Relaxed crystal structures

TlCaF3 (R3m), relaxed in r2SCAN:
{"group": "R3m", "cell": {"a": 6.298, "c": 7.745}, "sites": [["Tl", "3a", 0, 0, 0], ["Ca", "3a", 0, 0, 0.4636], ["F", "9b", 0.1578, 0.8422, 0.276]]}

Sr2CaF6 (Immm), relaxed in r2SCAN:
{"group": "Immm", "cell": {"a": 4.017, "b": 5.687, "c": 12.008}, "sites": [["Sr", "4i", 0, 0, 0.335], ["Ca", "2a", 0, 0, 0], ["F", "4h", 0, 0.2637, 0.5], ["F", "8l", 0, 0.243, 0.161]]}

CaMg2F6 (C2/m), relaxed in r2SCAN:
{"group": "C2/m", "cell": {"a": 9.929, "b": 3.816, "c": 7.023, "beta": 118.04}, "sites": [["Ca", "2a", 0, 0, 0], ["Mg", "4i", 0.1732, 0, 0.5976], ["F", "4i", 0.0158, 0, 0.69], ["F", "4i", 0.2926, 0, 0.4208], ["F", "4i", 0.3482, 0, 0.8833]]}

Ca2(O2)F2 (Cmce), relaxed in r2SCAN:
{"group": "Cmce", "cell": {"a": 11.603, "b": 5.071, "c": 5.067}, "sites": [["Ca", "8d", 0.1293, 0, 0], ["F", "8e", 0.25, 0.244, 0.25], ["O", "8f", 0, 0.3943, 0.1058]]}

CaMg2F6 (P42/mnm), relaxed in r2SCAN:
{"group": "P4_2/mnm", "cell": {"a": 4.821, "c": 9.584}, "sites": [["Ca", "2a", 0, 0, 0], ["Mg", "4e", 0, 0, 0.3325], ["F", "4f", 0.3225, 0.3225, 0], ["F", "8j", 0.2932, 0.2932, 0.3171]]}
